Relaxed structures: Fm-3m Ag(111) on Cmc21 Si2N2O(010)

6 cells of Ag(111) on 1 of Si2N2O(010), with [1-21] along [001]; the film is strained by +2.5% and −3.0% in the plane and +0.3% along its normal. The learned potential PET-MAD placed the film on the substrate, for up to three pairs of terminations. DFT then relaxed up to 6 Å on each side of the interface, with the rest of the substrate held and the rest of the film rigid, and the same atoms of each slab alone.

The interface (Ag30N28O14Si28), relaxed in r2SCAN+rVV10:
100
Lattice="4.8488 0 0 0 8.8743 0 0 0 43.2" pbc="T T F"
N 3.146 2.575 7.025
O 0.42 4.437 7.01
N 3.148 6.303 7.021
Si 4.65 2.983 7.381
Si 4.651 5.891 7.381
O 2.526 0.001 7.918
Si 2.441 1.605 8.189
Si 2.442 7.27 8.187
N 0.771 2.058 8.405
N 0.772 6.817 8.404
N 3.169 1.896 9.773
N 3.17 6.978 9.773
Si 4.847 1.571 9.901
Si 4.848 7.303 9.898
O 0.305 0 10.143
O 2.665 4.436 10.643
Si 2.427 2.857 10.986
Si 2.427 6.016 10.987
N 0.75 2.496 11.143
N 0.751 6.38 11.143
N 3.174 2.507 12.504
N 3.174 6.367 12.504
Si 4.848 2.869 12.651
Si 4.848 6.005 12.651
O 0.255 4.437 12.992
O 2.679 0 13.396
Si 2.423 1.568 13.736
Si 2.423 7.306 13.736
N 0.749 1.93 13.883
N 0.749 6.944 13.883
N 3.174 1.93 15.248
N 3.174 6.944 15.248
Si 4.848 1.568 15.396
Si 4.848 7.306 15.396
O 0.255 0 15.736
O 2.679 4.437 16.14
Si 2.423 2.869 16.481
Si 2.423 6.005 16.481
N 0.749 2.507 16.628
N 0.749 6.367 16.628
N 3.174 2.507 17.993
N 3.174 6.367 17.993
Si 4.848 2.869 18.141
Si 4.848 6.005 18.141
O 0.255 4.437 18.481
O 2.679 0 18.885
Si 2.423 1.568 19.225
Si 2.423 7.306 19.225
N 0.749 1.93 19.373
N 0.749 6.944 19.373
N 3.17 1.923 20.742
N 3.17 6.951 20.742
Si 4.846 1.567 20.886
Si 4.846 7.308 20.886
O 0.261 0.001 21.23
O 2.687 4.438 21.599
Si 2.417 2.88 21.961
Si 2.416 5.996 21.961
N 0.74 2.527 22.104
N 0.74 6.348 22.104
N 3.166 2.532 23.486
N 3.166 6.343 23.486
Si 4.846 2.864 23.635
Si 4.846 6.012 23.635
O 0.225 4.438 23.993
O 2.613 0.001 24.119
Si 2.355 1.531 24.635
Si 2.355 7.345 24.634
N 0.736 1.95 24.859
N 0.736 6.927 24.859
Ag 4.157 1.46 26.596
Ag 4.157 7.419 26.596
Ag 1.796 3.003 26.811
Ag 4.201 4.439 26.795
Ag 1.796 5.876 26.811
Ag 1.772 0.002 26.987
Ag 3.536 0.003 29.109
Ag 3.466 2.955 29.109
Ag 1.041 4.44 29.148
Ag 3.466 5.926 29.109
Ag 1.034 1.5 29.176
Ag 1.033 7.38 29.176
Ag 0.33 0.003 31.497
Ag 2.754 1.482 31.497
Ag 0.33 2.961 31.497
Ag 2.754 4.44 31.497
Ag 0.33 5.919 31.497
Ag 2.754 7.398 31.497
Ag 2.014 0.004 33.844
Ag 4.439 1.483 33.844
Ag 2.014 2.962 33.844
Ag 4.439 4.441 33.844
Ag 2.014 5.92 33.844
Ag 4.439 7.399 33.844
Ag 3.687 0.004 36.214
Ag 1.263 1.483 36.214
Ag 3.687 2.962 36.214
Ag 1.263 4.441 36.214
Ag 3.687 5.92 36.214
Ag 1.263 7.399 36.214

The strained slab of Fm-3m Ag(111) alone (Ag30), relaxed in r2SCAN+rVV10:
30
Lattice="4.8488 0 0 0 8.8743 0 0 0 23.04" pbc="T T F"
Ag 1.689 0.005 6.801
Ag 4.114 1.484 6.801
Ag 1.689 2.963 6.801
Ag 4.114 4.442 6.801
Ag 1.689 5.921 6.801
Ag 4.114 7.4 6.801
Ag 3.389 0.005 9.157
Ag 0.965 1.484 9.158
Ag 3.389 2.963 9.158
Ag 0.965 4.442 9.158
Ag 3.389 5.921 9.158
Ag 0.965 7.4 9.158
Ag 0.259 0.005 11.52
Ag 2.684 1.484 11.52
Ag 0.259 2.963 11.52
Ag 2.684 4.443 11.52
Ag 0.259 5.922 11.52
Ag 2.684 7.401 11.52
Ag 1.944 0.006 13.867
Ag 4.368 1.486 13.867
Ag 1.944 2.965 13.867
Ag 4.368 4.444 13.867
Ag 1.944 5.923 13.867
Ag 4.368 7.402 13.867
Ag 3.617 0.006 16.237
Ag 1.192 1.485 16.237
Ag 3.617 2.964 16.237
Ag 1.192 4.443 16.237
Ag 3.617 5.922 16.237
Ag 1.192 7.401 16.237

The interface (Ag30N28O14Si28), relaxed in r2SCAN+rVV10:
100
Lattice="4.8488 0 0 0 8.8743 0 0 0 43.2" pbc="T T F"
O 2.941 0.002 6.574
N 0.738 1.727 7.117
N 0.739 7.149 7.117
Si 2.283 1.341 7.247
Si 2.285 7.535 7.244
N 3.2 1.956 8.491
N 3.2 6.92 8.489
Si 0.031 1.547 8.625
Si 0.031 7.331 8.625
O 0.117 0.002 9.185
O 2.716 4.438 9.378
Si 2.417 2.892 9.731
Si 2.416 5.984 9.731
N 0.75 2.534 9.858
N 0.75 6.344 9.859
N 3.174 2.513 11.229
N 3.175 6.363 11.228
Si 0 2.872 11.372
Si 0 6.002 11.373
O 0.246 4.437 11.729
O 2.679 0 12.114
Si 2.423 1.568 12.454
Si 2.423 7.306 12.454
N 0.749 1.93 12.602
N 0.749 6.944 12.602
N 3.174 1.93 13.967
N 3.174 6.944 13.967
Si 4.848 1.568 14.114
Si 4.848 7.306 14.114
O 0.255 0 14.455
O 2.679 4.437 14.858
Si 2.423 2.869 15.199
Si 2.423 6.005 15.199
N 0.749 2.507 15.346
N 0.749 6.367 15.346
N 3.174 2.507 16.711
N 3.174 6.367 16.711
Si 4.848 2.869 16.859
Si 4.848 6.005 16.859
O 0.255 4.437 17.199
O 2.679 0 17.603
Si 2.423 1.568 17.943
Si 2.423 7.306 17.943
N 0.749 1.93 18.091
N 0.749 6.944 18.091
N 3.174 1.93 19.456
N 3.174 6.944 19.456
Si 4.848 1.568 19.604
Si 4.848 7.306 19.604
O 0.253 0 19.945
O 2.686 4.437 20.351
Si 2.432 2.869 20.694
Si 2.433 6.006 20.694
N 0.758 2.503 20.834
N 0.758 6.372 20.835
N 3.188 2.515 22.21
N 3.188 6.361 22.211
Si 0.005 2.885 22.333
Si 0.005 5.99 22.334
O 0.273 4.438 22.67
O 2.528 0.001 22.918
Si 2.442 1.547 23.434
Si 2.442 7.329 23.435
N 0.787 2.013 23.591
N 0.786 6.863 23.591
N 3.196 1.735 24.948
N 3.195 7.142 24.948
Si 4.84 1.55 25.013
Si 4.84 7.327 25.013
O 0.551 0.001 25.275
Ag 2.424 1.511 27.038
Ag 2.425 7.378 27.039
Ag 2.498 4.445 27.078
Ag 0.096 2.993 27.151
Ag 0.096 5.895 27.154
Ag 0.018 0.008 27.536
Ag 3.209 2.979 29.491
Ag 0.773 4.445 29.549
Ag 3.209 5.911 29.492
Ag 3.124 0.008 29.575
Ag 0.795 1.546 29.61
Ag 0.795 7.345 29.611
Ag 1.455 0.008 31.932
Ag 3.879 1.487 31.932
Ag 1.455 2.966 31.932
Ag 3.879 4.445 31.932
Ag 1.455 5.924 31.932
Ag 3.879 7.403 31.932
Ag 4.619 0.009 34.279
Ag 2.195 1.488 34.279
Ag 4.619 2.967 34.279
Ag 2.195 4.446 34.279
Ag 4.619 5.925 34.279
Ag 2.195 7.404 34.279
Ag 2.946 0.009 36.648
Ag 0.522 1.488 36.648
Ag 2.946 2.967 36.648
Ag 0.522 4.446 36.648
Ag 2.946 5.925 36.648
Ag 0.522 7.404 36.648
